Relaxed structures from a DFT study of interstitial H near the interface of amorphous HfO2 on amorphous InGa3Zn2O8

They can include metastable forms and reference structures, such as a clean host or a free molecule. Learned potentials proposed many of the starting structures, and made any amorphous part.

A periodic cell (Ga30HHf40In10O160Zn20, charge +1), relaxed in r2SCAN:
261
Lattice="11 0 0 0 11 0 0 0 25.96" pbc="T T T"
O 6.228 8.418 0.018
Ga 0.876 4.846 0.15
O 0.719 1.337 0.402
Ga 1.785 9.387 0.543
O 4.287 0.018 0.675
O 4.499 5.767 0.758
O 10.26 5.852 0.93
O 0.44 8.134 0.869
O 3.409 8.472 0.913
Zn 4.801 1.906 0.999
In 9.856 2.314 1.05
O 7.729 9.924 1.306
Zn 7.313 0.802 1.68
O 1.819 5.499 1.659
O 7.182 5.853 1.685
H 7.87 3.655 1.812
Zn 7.051 7.983 1.774
In 9.81 9.766 1.82
O 1.066 10.384 1.968
O 6.285 2.681 2.122
Zn 5.656 4.638 2.066
Ga 4.495 9.783 2.078
Ga 1.452 1.297 2.175
O 3.188 2.061 2.214
Ga 0.498 6.759 2.251
O 0.532 3.001 2.428
O 8.685 3.7 2.357
O 8.997 7.752 2.382
O 9.334 0.845 2.481
Ga 8.896 5.713 2.52
In 3.45 6.793 2.459
Zn 2.657 3.876 2.688
O 5.224 8.094 2.857
O 5.791 0.091 2.973
O 1.684 7.833 3.166
O 4.242 4.939 3.388
O 10.578 5.722 3.513
O 3.361 10.157 3.492
Zn 4.047 1.001 3.742
Ga 1.515 9.649 3.74
Zn 7.448 2.652 3.752
Ga 0.239 4.061 3.95
O 10.293 9.632 3.978
O 1.187 0.759 4.09
O 8.186 6.03 4.294
In 10.095 0.779 4.51
In 9.024 7.966 4.529
Ga 6.725 10.636 4.473
O 1.949 4.284 4.569
Ga 5.411 7.875 4.721
O 7.075 8.877 4.702
O 8.002 0.987 4.923
O 3.472 6.931 4.877
O 10.18 2.989 5.007
O 6.549 3.564 5.114
Ga 3.512 5.083 5.183
O 3.677 1.954 5.302
Ga 7.209 5.178 5.55
O 1.618 9.322 5.598
O 5.883 6.422 5.71
O 5.866 0.232 5.981
In 1.904 1.209 6.056
Zn 5.026 2.899 6.23
Ga 2.759 8.036 6.155
O 4.577 8.686 6.362
O 10.806 0.315 6.549
O 9.739 7.89 6.465
Zn 0.02 9.301 6.705
Ga 7.444 1.092 6.793
Ga 10.409 3.391 6.801
O 4.068 4.545 6.861
Ga 4.748 10.37 7.137
O 1.028 2.646 7.301
O 10.534 5.141 7.279
O 7.937 5.172 7.267
Zn 5.661 7.204 7.423
O 3.033 10.99 7.413
O 6.301 2.311 7.585
O 9.066 2.293 7.559
Ga 9.113 6.603 7.631
O 2.025 7.433 7.722
O 8.321 10.726 7.76
Ga 9.925 0.609 8.213
O 7.409 7.632 8.225
Zn 0.92 5.872 8.289
O 5.797 10.407 8.623
In 7.68 3.599 8.685
O 0.385 9.82 8.662
Ga 4.189 4.665 8.808
O 4.543 6.652 8.894
Ga 7.449 9.402 8.86
Ga 2.195 10.325 8.925
Zn 1.748 2.664 9.013
O 3.752 2.859 9.134
Zn 5.453 1.534 9.195
O 10.203 6.891 9.211
Ga 2.85 7.385 9.461
O 6.001 4.615 9.593
O 2.365 5.46 9.601
O 3.469 9.17 9.582
O 1.928 0.779 9.965
O 9.903 1.001 10.036
Ga 10.714 8.688 10.023
O 7.171 2.038 10.088
O 8.941 9.326 10.128
In 6.319 6.632 10.207
O 8.862 4.156 10.438
O 6.424 8.821 10.485
O 1.337 7.84 10.602
Ga 9.555 5.866 10.684
Ga 4.87 9.883 10.691
O 4.818 0.704 10.785
O 1.131 3.143 10.759
Ga 8.303 0.922 11.016
Zn 0.481 0.447 11.152
In 3.29 1.998 11.208
O 8.149 6.856 11.187
Ga 1.843 4.803 11.426
Zn 7.215 3.465 11.55
O 3.549 4.028 11.671
O 10.973 5.321 11.692
Ga 7.952 8.799 11.695
O 5.065 6.689 11.875
O 0.078 9.603 11.856
In 10.264 3.143 12.023
O 7.686 10.672 12.211
O 4.525 9.374 12.404
O 8.342 2.099 12.5
Ga 4.729 5.064 12.532
Ga 1.135 8.042 12.499
O 10.965 1.29 12.822
O 2.109 6.323 12.82
O 2.792 0.932 12.922
O 6.244 4.139 12.974
Zn 5.693 8.055 13.201
O 1.287 3.721 13.326
O 10.587 7.407 13.407
O 7.596 8.237 13.39
Zn 10.363 10.403 13.469
Zn 3.453 10.224 13.638
O 9.707 4.194 13.816
Hf 0.247 5.52 13.875
Hf 7.406 0.804 14.085
Hf 1.55 1.937 14.104
O 2.105 8.62 14.061
O 4.297 5.237 14.377
Zn 8.92 7.442 14.541
O 5.719 2.027 14.7
Hf 3.179 6.924 14.71
O 8.916 10.673 14.733
Hf 5.75 4.019 15.04
O 4.918 7.94 14.976
O 0.534 10.807 15.047
O 8.454 2.135 15.336
O 6.118 10.615 15.263
O 1.662 5.668 15.367
O 3.019 2.431 15.498
O 3.297 10.573 15.533
O 7.341 5.062 15.595
O 10.075 5.95 15.619
O 0.379 2.211 15.755
Hf 9.142 4.078 15.816
Hf 9.934 0.851 16.101
Hf 4.599 0.985 16.108
O 7.947 7.865 16.167
Hf 1.562 9.465 16.15
Hf 6.169 8.864 16.417
O 2.696 7.674 16.601
O 10.991 8.112 16.701
O 5.408 3.959 17.024
Hf 1.827 2.993 17.149
O 10.963 4.126 17.068
Hf 0.689 6.213 17.078
O 10.128 10.386 17.494
O 5.957 1.22 17.601
O 5.479 7.198 17.556
O 8.444 4.28 17.733
Hf 9.138 8.496 17.737
Hf 6.857 5.642 17.791
O 9.519 1.841 17.878
O 3.499 1.877 17.888
O 4.942 9.73 17.911
O 7.5 9.709 17.883
O 2.148 10.088 17.899
O 2.191 4.827 18.014
Hf 3.688 8.091 18.425
O 1.046 1.782 18.565
O 8.244 6.853 18.693
Hf 5.284 2.853 18.785
Hf 10.056 3.655 18.904
O 10.758 5.771 18.914
O 1.659 7.518 18.987
Hf 10.075 0.425 19.243
Hf 6.41 10.942 19.192
Hf 2.683 0.498 19.308
O 6.084 4.78 19.415
O 10.139 8.442 19.542
O 3.842 6.465 19.667
O 6.92 2.109 19.793
Hf 1.789 5.624 19.914
O 4.639 0.935 19.987
O 3.266 9.428 20.09
O 8.36 10.813 20.107
O 0.776 10.799 20.187
O 0.741 3.9 20.326
O 8.875 4.537 20.296
O 4.19 3.445 20.418
Hf 9.468 6.513 20.447
O 9.859 2.087 20.456
Hf 0.972 8.778 20.501
O 6.136 9.737 20.896
O 2.381 1.588 21.134
Hf 4.753 5.327 21.152
Hf 7.617 3.257 21.276
O 0.409 6.794 21.275
O 8.058 7.688 21.328
Hf 0.576 2.276 21.503
O 2.67 5.593 21.741
Hf 8.085 9.639 21.784
Hf 4.38 9.047 21.853
O 10.258 9.463 21.922
Hf 4.233 2.002 21.971
O 6.646 4.908 21.98
O 5.29 7.178 22.011
O 2.289 8.442 22.139
O 6.242 2.143 22.516
O 9.134 5.735 22.537
O 4.269 10.962 22.527
O 8.718 2.779 22.926
O 4.252 3.963 22.886
Hf 7.22 6.692 22.943
O 0.519 3.455 23.114
Hf 1.638 6.768 23.056
O 0.431 0.932 23.228
O 7.106 8.746 23.445
O 8.654 10.755 23.475
Hf 10.653 10.152 23.714
Hf 9.7 4.323 23.822
O 3.205 1.716 24.012
O 0.357 8.218 23.975
O 4.247 8.921 24.016
Hf 7.119 2.216 24.402
O 3.087 6.342 24.413
O 0.3 5.788 24.5
O 5.77 5.97 24.47
Hf 1.319 2.154 24.645
Hf 3.952 10.861 24.556
O 6.101 0.323 24.726
Hf 4.149 4.476 24.753
O 8.396 6.782 24.773
O 8.041 3.987 25.009
O 1.937 10.331 24.956
Hf 7.495 9.913 25.112
O 5.444 3.021 25.416
Hf 10.187 7.366 25.367
Hf 4.596 7.457 25.355
O 10.693 3.478 25.517
O 2.344 3.816 25.465
O 9.605 9.443 25.483
Zn 7.219 5.542 25.767
O 8.239 1.331 25.907

A periodic cell (Ga30HHf40In10O160Zn20, charge +1), relaxed in r2SCAN:
261
Lattice="11 0 0 0 11 0 0 0 25.96" pbc="T T T"
O 6.251 8.388 0.016
Ga 0.873 4.824 0.191
O 0.662 1.341 0.41
Ga 1.795 9.373 0.551
O 4.514 5.746 0.742
O 4.269 10.988 0.665
Zn 4.743 1.881 0.941
O 0.46 8.108 0.865
O 3.423 8.453 0.906
O 10.262 5.822 0.972
In 9.777 2.368 1.068
O 7.723 9.923 1.31
Zn 7.292 0.804 1.669
O 1.838 5.495 1.685
O 7.226 5.826 1.688
Zn 7.072 7.964 1.774
In 9.809 9.778 1.813
Zn 5.711 4.604 2
O 1.062 10.381 1.958
O 6.186 2.637 2.066
Ga 4.504 9.771 2.078
Ga 1.41 1.319 2.165
O 3.167 2.046 2.199
Ga 0.51 6.767 2.267
O 0.541 3.045 2.424
In 3.472 6.791 2.449
O 9.011 7.748 2.385
O 9.344 0.849 2.468
Ga 8.904 5.686 2.558
O 8.76 3.66 2.684
Zn 2.754 3.876 2.687
O 5.247 8.093 2.847
O 5.791 0.08 2.976
O 1.703 7.846 3.162
O 4.326 4.958 3.373
H 9.322 3.434 3.456
O 3.365 10.149 3.487
O 10.614 5.754 3.562
Zn 4.037 0.993 3.723
Zn 7.19 2.671 3.683
Ga 1.516 9.657 3.728
Ga 0.383 4.127 3.963
O 10.291 9.641 3.974
O 1.172 0.767 4.076
O 8.191 6.039 4.322
In 10.079 0.781 4.5
In 9.037 7.973 4.529
Ga 6.733 10.633 4.474
O 2.071 4.3 4.574
Ga 5.418 7.88 4.716
O 7.081 8.874 4.715
O 7.989 1.009 4.905
O 3.493 6.962 4.853
O 10.248 3.035 4.965
O 6.511 3.56 5.163
Ga 3.637 5.125 5.179
O 3.677 1.92 5.303
Ga 7.204 5.173 5.558
O 1.624 9.341 5.592
O 5.852 6.4 5.702
O 5.87 0.232 5.981
In 1.896 1.187 6.048
Ga 2.767 8.052 6.142
Zn 4.984 2.873 6.277
O 4.586 8.688 6.365
O 10.799 0.322 6.537
O 9.748 7.9 6.466
Zn 0.027 9.308 6.704
Ga 7.443 1.107 6.773
Ga 10.418 3.406 6.781
O 4.083 4.55 6.877
Ga 4.753 10.374 7.138
O 1.027 2.643 7.288
O 7.94 5.178 7.271
O 10.545 5.154 7.259
Zn 5.667 7.209 7.419
O 3.037 10.989 7.415
O 9.071 2.311 7.531
O 6.302 2.306 7.597
Ga 9.118 6.611 7.624
O 2.04 7.439 7.709
O 8.318 10.744 7.754
Ga 9.921 0.626 8.201
O 7.413 7.642 8.21
Zn 0.93 5.88 8.273
O 5.798 10.408 8.627
In 7.682 3.601 8.684
O 0.394 9.822 8.656
Ga 4.197 4.669 8.819
O 4.553 6.657 8.896
Ga 7.453 9.411 8.852
Ga 2.202 10.326 8.928
Zn 1.753 2.667 9.001
O 3.756 2.86 9.129
Zn 5.465 1.525 9.203
O 10.21 6.892 9.202
Ga 2.857 7.389 9.455
O 6.008 4.617 9.602
O 2.371 5.466 9.592
O 3.474 9.172 9.588
O 1.932 0.783 9.962
O 9.908 1.01 10.025
Ga 10.719 8.691 10.015
O 7.181 2.041 10.088
O 8.947 9.331 10.117
In 6.324 6.637 10.208
O 8.869 4.157 10.433
O 6.432 8.822 10.482
O 1.341 7.842 10.595
O 1.137 3.149 10.749
Ga 9.562 5.866 10.675
Ga 4.878 9.884 10.692
O 4.822 0.706 10.791
Ga 8.313 0.924 11.014
Zn 0.483 0.448 11.144
In 3.291 2.002 11.202
O 8.159 6.86 11.177
Ga 1.847 4.809 11.418
Zn 7.223 3.466 11.552
O 3.554 4.034 11.661
O 10.978 5.324 11.688
Ga 7.96 8.801 11.688
O 0.08 9.604 11.849
O 5.073 6.692 11.877
In 10.272 3.145 12.019
O 7.697 10.672 12.207
O 4.539 9.378 12.407
O 8.35 2.099 12.499
Ga 4.734 5.065 12.529
Ga 1.14 8.043 12.493
O 10.971 1.29 12.816
O 2.113 6.324 12.814
O 2.797 0.934 12.919
O 6.246 4.137 12.973
Zn 5.703 8.057 13.205
O 1.291 3.72 13.321
O 10.594 7.41 13.405
O 7.606 8.237 13.382
Zn 10.367 10.402 13.465
Zn 3.457 10.225 13.635
O 9.711 4.194 13.811
Hf 0.25 5.522 13.871
Hf 7.411 0.802 14.084
Hf 1.555 1.938 14.099
O 2.112 8.621 14.055
O 4.296 5.235 14.373
Zn 8.927 7.447 14.539
O 5.724 2.023 14.696
Hf 3.182 6.923 14.706
O 8.92 10.671 14.731
Hf 5.747 4.016 15.038
O 4.923 7.937 14.976
O 0.535 10.799 15.045
O 8.46 2.132 15.334
O 6.123 10.612 15.266
O 1.663 5.668 15.363
O 3.025 2.434 15.493
O 3.301 10.572 15.532
O 7.337 5.061 15.594
O 10.075 5.95 15.615
O 0.388 2.201 15.754
Hf 9.14 4.08 15.809
Hf 9.938 0.846 16.101
Hf 4.601 0.985 16.105
Hf 1.565 9.462 16.148
O 7.95 7.871 16.162
Hf 6.17 8.86 16.421
O 2.699 7.671 16.599
O 10.994 8.109 16.7
O 5.408 3.946 17.022
Hf 1.828 2.989 17.146
O 10.962 4.121 17.06
Hf 0.689 6.208 17.076
O 10.127 10.381 17.495
O 5.951 1.207 17.603
O 5.479 7.186 17.553
O 8.444 4.271 17.725
Hf 9.139 8.491 17.736
Hf 6.855 5.63 17.791
O 9.518 1.832 17.879
O 3.497 1.87 17.885
O 4.944 9.714 17.922
O 7.499 9.702 17.89
O 2.149 10.088 17.896
O 2.189 4.821 18.014
Hf 3.688 8.08 18.425
O 1.044 1.783 18.564
O 8.243 6.845 18.685
Hf 5.28 2.842 18.785
Hf 10.057 3.645 18.898
O 10.758 5.762 18.91
O 1.657 7.51 18.985
Hf 10.069 0.416 19.246
Hf 6.406 10.932 19.199
Hf 2.673 0.496 19.308
O 6.079 4.769 19.413
O 10.138 8.435 19.543
O 3.84 6.456 19.669
O 6.916 2.095 19.79
Hf 1.785 5.615 19.915
O 4.629 0.928 19.989
O 3.257 9.416 20.092
O 8.357 10.803 20.114
O 0.771 10.788 20.182
O 0.732 3.896 20.334
O 8.867 4.527 20.282
O 4.182 3.437 20.415
Hf 9.467 6.502 20.441
O 9.855 2.079 20.458
Hf 0.971 8.769 20.503
O 6.134 9.731 20.908
O 2.367 1.587 21.137
Hf 4.75 5.317 21.153
Hf 7.619 3.246 21.271
O 0.407 6.786 21.273
O 8.055 7.678 21.323
Hf 0.563 2.275 21.517
O 2.665 5.586 21.741
Hf 8.087 9.626 21.79
Hf 4.373 9.035 21.851
O 10.257 9.458 21.928
Hf 4.221 1.994 21.969
O 6.644 4.894 21.976
O 5.29 7.168 22.012
O 2.282 8.431 22.148
O 6.234 2.13 22.506
O 9.138 5.718 22.514
O 4.249 10.953 22.521
O 8.715 2.778 22.924
O 4.242 3.953 22.881
Hf 7.226 6.673 22.939
O 0.504 3.452 23.133
Hf 1.63 6.755 23.061
O 0.42 0.924 23.235
O 7.129 8.72 23.458
O 8.652 10.746 23.484
Hf 10.651 10.139 23.725
Hf 9.687 4.33 23.834
O 3.182 1.704 24.019
O 0.34 8.197 23.976
O 4.253 8.91 24.012
Hf 7.109 2.202 24.393
O 3.091 6.335 24.408
O 0.308 5.774 24.527
O 5.781 5.951 24.464
Hf 3.934 10.849 24.547
O 6.088 0.307 24.721
Hf 1.293 2.146 24.662
Hf 4.137 4.467 24.75
O 8.425 6.711 24.76
O 8.037 3.956 25.014
O 1.919 10.315 24.957
Hf 7.491 9.907 25.118
Hf 4.613 7.443 25.343
O 5.427 3.004 25.386
Hf 10.191 7.345 25.384
O 10.668 3.483 25.537
O 2.336 3.801 25.481
O 9.6 9.419 25.492
Zn 7.225 5.509 25.773
O 8.223 1.323 25.907

A periodic cell (Ga30HHf40In10O160Zn20, charge -1), relaxed in r2SCAN:
261
Lattice="11 0 0 0 11 0 0 0 25.96" pbc="T T T"
Ga 0.979 4.872 0.224
O 0.698 1.391 0.42
Ga 1.762 9.415 0.592
O 4.329 0.011 0.671
O 4.512 5.714 0.716
O 10.21 5.931 0.915
O 0.176 8.436 0.941
O 3.433 8.537 0.899
Zn 4.803 1.887 0.991
In 9.757 2.395 1.12
O 1.81 6.312 1.053
O 7.712 9.866 1.24
Zn 7.286 0.782 1.669
H 1.5 4.073 1.737
O 7.187 5.886 1.718
Zn 7.058 7.947 1.766
In 9.741 9.762 1.922
Zn 5.692 4.614 2.025
O 6.168 2.683 2.14
Ga 4.516 9.779 2.091
O 1.203 10.432 2.052
Ga 1.474 1.272 2.163
Ga 0.449 6.925 2.183
O 3.21 1.96 2.265
In 3.395 6.793 2.403
O 9.19 0.78 2.452
O 8.861 3.75 2.489
Ga 8.936 5.637 2.529
O 8.987 7.752 2.466
O 0.218 2.49 2.802
Zn 2.751 3.769 2.763
O 5.21 8.046 2.829
O 5.847 0.065 2.963
O 1.677 7.911 3.17
O 4.207 4.953 3.358
O 10.729 5.716 3.421
Zn 7.52 2.923 3.564
O 3.493 10.089 3.608
Zn 4.11 0.96 3.793
Ga 1.61 9.695 3.829
Ga 0.196 4.015 3.895
O 10.242 9.704 4.058
O 1.298 0.631 4.248
In 10.171 0.942 4.407
O 8.348 5.995 4.372
Ga 6.817 10.673 4.465
O 1.935 4.179 4.577
In 9.011 7.996 4.572
Ga 5.385 7.896 4.693
O 7.051 8.888 4.704
O 3.444 6.896 4.908
O 8.089 0.973 4.969
O 10.176 3.069 5.118
O 6.629 3.568 5.097
Ga 3.468 5.054 5.176
O 3.734 1.993 5.309
Ga 7.258 5.193 5.553
O 5.923 6.442 5.665
O 1.61 9.254 5.667
O 5.899 0.24 5.969
In 1.945 1.303 6.103
Zn 5.108 2.931 6.184
Ga 2.752 7.986 6.198
O 4.572 8.67 6.374
O 9.715 7.944 6.522
O 10.839 0.404 6.621
Zn 10.965 9.411 6.655
Ga 7.489 1.119 6.762
Ga 10.441 3.438 6.868
O 4.1 4.551 6.856
Ga 4.765 10.374 7.097
O 1.101 2.765 7.338
O 7.908 5.215 7.312
O 3.066 0.022 7.424
O 10.514 5.181 7.382
Zn 5.676 7.197 7.386
O 6.335 2.322 7.581
O 9.103 2.345 7.638
Ga 9.119 6.629 7.659
O 2.054 7.391 7.78
O 8.321 10.773 7.816
Ga 9.932 0.655 8.243
O 7.394 7.652 8.255
Zn 0.927 5.884 8.359
O 5.78 10.406 8.62
In 7.688 3.612 8.694
O 0.404 9.815 8.684
Ga 4.212 4.659 8.796
O 4.566 6.645 8.883
Ga 7.447 9.43 8.866
Ga 2.204 10.323 8.903
Zn 1.773 2.664 9.054
Zn 5.476 1.512 9.171
O 3.781 2.859 9.161
O 10.196 6.923 9.262
Ga 2.878 7.378 9.496
O 6.009 4.609 9.632
O 3.47 9.17 9.598
O 2.395 5.451 9.652
O 1.96 0.771 9.976
Ga 10.724 8.698 10.029
O 9.921 1.015 10.081
O 7.18 2.034 10.092
O 8.942 9.34 10.148
In 6.33 6.648 10.183
O 8.865 4.161 10.466
O 6.425 8.835 10.498
O 1.351 7.835 10.625
Ga 9.553 5.874 10.71
Ga 4.87 9.889 10.685
O 4.864 0.709 10.801
O 1.134 3.132 10.79
Ga 8.304 0.917 11.025
Zn 0.511 0.446 11.164
In 3.329 1.985 11.216
O 8.138 6.854 11.209
Zn 7.199 3.459 11.54
Ga 1.853 4.788 11.454
O 3.549 4.002 11.727
O 10.979 5.317 11.702
Ga 7.951 8.799 11.7
O 5.058 6.694 11.853
O 0.085 9.607 11.868
In 10.252 3.135 12.014
O 7.685 10.671 12.225
O 4.516 9.377 12.4
O 8.326 2.095 12.511
Ga 4.742 5.071 12.523
Ga 1.134 8.039 12.504
O 10.96 1.291 12.833
O 2.108 6.316 12.836
O 2.786 0.922 12.921
O 6.25 4.144 12.975
Zn 5.684 8.056 13.19
O 1.284 3.723 13.346
O 10.579 7.404 13.405
O 7.586 8.239 13.394
Zn 10.351 10.403 13.468
Zn 3.447 10.214 13.644
O 9.701 4.187 13.809
Hf 0.238 5.516 13.879
Hf 7.397 0.8 14.083
Hf 1.548 1.936 14.1
O 2.1 8.616 14.062
O 4.297 5.242 14.371
Zn 8.912 7.441 14.541
O 5.707 2.018 14.684
Hf 3.169 6.916 14.712
O 8.904 10.666 14.736
Hf 5.733 4.01 15.035
O 4.905 7.939 14.963
O 0.516 10.785 15.048
O 8.448 2.128 15.336
O 6.103 10.608 15.257
O 1.65 5.665 15.371
O 3.017 2.436 15.492
O 3.281 10.575 15.533
O 7.322 5.058 15.583
O 10.058 5.946 15.614
O 0.384 2.186 15.754
Hf 9.124 4.075 15.808
Hf 9.926 0.84 16.102
Hf 4.587 0.984 16.107
O 7.933 7.863 16.157
Hf 1.547 9.454 16.154
Hf 6.152 8.857 16.416
O 2.689 7.671 16.598
O 10.977 8.102 16.694
O 5.388 3.926 17.008
O 10.945 4.112 17.05
Hf 0.675 6.203 17.087
Hf 1.815 2.978 17.15
O 5.462 7.181 17.54
O 10.109 10.375 17.492
O 5.941 1.202 17.592
O 8.423 4.261 17.71
Hf 9.12 8.485 17.738
Hf 6.843 5.63 17.785
O 9.503 1.827 17.874
O 3.481 1.857 17.882
O 4.924 9.711 17.901
O 7.479 9.694 17.878
O 2.119 10.092 17.893
O 2.174 4.81 18.006
Hf 3.672 8.073 18.43
O 1.024 1.764 18.553
O 8.226 6.836 18.67
Hf 5.271 2.837 18.789
Hf 10.042 3.638 18.898
O 10.736 5.75 18.899
O 1.638 7.496 18.965
Hf 10.067 0.414 19.244
Hf 6.396 10.934 19.196
Hf 2.663 0.488 19.321
O 6.045 4.774 19.386
O 10.125 8.42 19.527
O 3.818 6.449 19.657
O 6.912 2.091 19.779
Hf 1.769 5.603 19.918
O 4.621 0.92 19.976
O 3.246 9.418 20.072
O 8.351 10.793 20.086
O 8.837 4.515 20.25
O 0.756 10.774 20.189
O 0.711 3.882 20.314
O 4.163 3.424 20.399
O 9.837 2.073 20.459
Hf 9.451 6.482 20.45
Hf 0.958 8.75 20.498
O 6.115 9.725 20.883
O 2.347 1.593 21.125
Hf 4.738 5.302 21.15
Hf 7.629 3.221 21.292
O 0.402 6.773 21.259
O 8.031 7.655 21.291
Hf 0.539 2.274 21.539
O 2.65 5.554 21.725
Hf 8.059 9.611 21.767
O 6.639 4.877 21.948
Hf 4.354 9.022 21.864
O 10.243 9.399 21.915
Hf 4.211 1.987 21.983
O 5.275 7.153 21.988
O 2.286 8.407 22.105
O 6.233 2.118 22.478
O 9.129 5.694 22.466
O 4.23 10.942 22.508
O 8.719 2.793 22.939
O 4.27 3.949 22.854
Hf 7.218 6.648 22.93
O 0.469 3.461 23.123
Hf 1.632 6.736 23.073
O 0.4 0.929 23.239
O 7.115 8.694 23.418
O 8.601 10.791 23.381
Hf 10.617 10.132 23.69
Hf 9.677 4.376 23.889
O 3.172 1.697 23.979
O 0.45 8.242 24.018
O 4.243 8.914 24.007
O 3.152 6.336 24.317
Hf 7.126 2.177 24.388
O 0.287 5.789 24.455
O 5.805 5.966 24.458
Hf 3.929 10.858 24.56
O 6.069 0.305 24.666
Hf 1.286 2.181 24.665
Hf 4.19 4.466 24.735
O 8.47 6.638 24.702
O 8.009 3.957 25.014
O 1.938 10.355 25.001
Hf 7.459 9.887 25.079
O 2.364 3.841 25.339
O 9.483 9.357 25.272
O 5.435 2.974 25.37
Hf 4.574 7.443 25.364
Hf 10.198 7.362 25.355
O 10.696 3.533 25.571
Zn 7.237 5.517 25.81
O 8.214 1.297 25.886
O 6.243 8.356 25.927
